Relaxed surfaces of Tb6HgSe4 (C2/m)

Miller indices refer to the conventional cell with roughly a = 7.1 Å, b = 12.2 Å, c = 7.1 Å, beta = 109.5°. A slab's termination, or an adsorbate's site, needn't be the most stable one. Unless it was free, the lattice is the bulk crystal's, which may come from another functional.

A (131) slab (4 Hg, 16 Se and 24 Tb atoms), relaxed in r2SCAN+rVV10:
44
Lattice="9.1158 0 0 -3.6322 10.8587 0 0 0 24.0862" pbc="T T F"
Se 0.599 3.229 7.498
Se 6 4.993 7.475
Se -1.213 8.682 7.485
Se 4.212 10.494 7.571
Hg 2.383 6.841 7.679
Tb 1.434 0.502 7.828
Tb 3.339 4.046 7.915
Tb 5.221 7.754 7.913
Tb 1.485 9.657 7.876
Tb 7.05 2.39 7.976
Tb -0.422 5.921 7.964
Tb 4.351 1.468 10.542
Tb 0.635 3.393 10.519
Tb 6.196 5.091 10.481
Tb -1.156 8.572 10.527
Tb 4.302 10.502 10.547
Tb 2.486 6.892 10.596
Se 1.576 9.598 10.643
Hg 1.57 0.558 10.651
Se 7.06 2.357 10.73
Se 3.452 4.197 10.683
Se 5.202 7.79 10.698
Se 4.365 1.466 13.403
Se 0.756 3.306 13.356
Hg 6.246 5.106 13.435
Se 2.608 6.925 13.443
Se -1.018 8.733 13.388
Tb 3.466 4.196 13.544
Tb -0.118 6.02 13.539
Tb 1.699 9.63 13.49
Tb 1.62 0.572 13.605
Tb 7.181 2.271 13.568
Tb 5.34 7.951 13.559
Tb 0.766 3.273 16.111
Tb 4.606 10.602 16.122
Tb 4.477 1.618 16.171
Tb 2.699 6.865 16.211
Tb -1.037 8.768 16.173
Tb 6.382 5.162 16.258
Hg 1.801 9.681 16.407
Se -0.028 6.028 16.515
Se 1.816 0.671 16.611
Se 7.217 2.435 16.588
Se 5.397 7.84 16.602

A (10-1) slab (4 Hg, 16 Se and 24 Tb atoms), relaxed in r2SCAN+rVV10:
44
Lattice="8.0166 0 0 0 12.4238 0 0 0 24.1517" pbc="T T F"
Se 4.047 2.043 7.635
Se 8.008 2.043 7.567
Se 4.047 10.381 7.635
Se 8.008 10.381 7.567
Hg 4.019 6.212 7.682
Tb 2.024 0 7.895
Tb 2.006 4.092 7.928
Tb 2.006 8.332 7.928
Tb 6.032 4.08 7.95
Tb 6.032 8.344 7.95
Tb 6.037 0 8.32
Tb 0.045 6.212 10.45
Tb 4.063 2.099 10.62
Tb 7.985 2.125 10.592
Tb 4.063 10.325 10.62
Tb 7.985 10.299 10.592
Hg 1.984 0 10.725
Se 2.026 4.103 10.704
Se 6.013 4.187 10.71
Tb 3.977 6.212 10.69
Se 6.013 8.237 10.71
Se 2.026 8.32 10.704
Se 4.05 2.025 13.442
Se 0.02 2.109 13.447
Hg 0.062 6.212 13.426
Se 0.02 10.315 13.447
Se 4.05 10.399 13.442
Tb 6.085 0 13.462
Tb 5.999 4.113 13.532
Tb 5.999 8.311 13.532
Tb 2.078 4.087 13.559
Tb 2.078 8.337 13.559
Tb 2 0 13.702
Tb 4.025 6.212 15.831
Tb 0.04 2.12 16.224
Tb 4.031 2.132 16.202
Tb 0.04 10.304 16.224
Tb 4.031 10.292 16.202
Tb 0.022 6.212 16.256
Hg 6.043 0 16.47
Se 6.015 4.169 16.517
Se 6.015 8.255 16.517
Se 2.054 4.169 16.584
Se 2.054 8.255 16.584
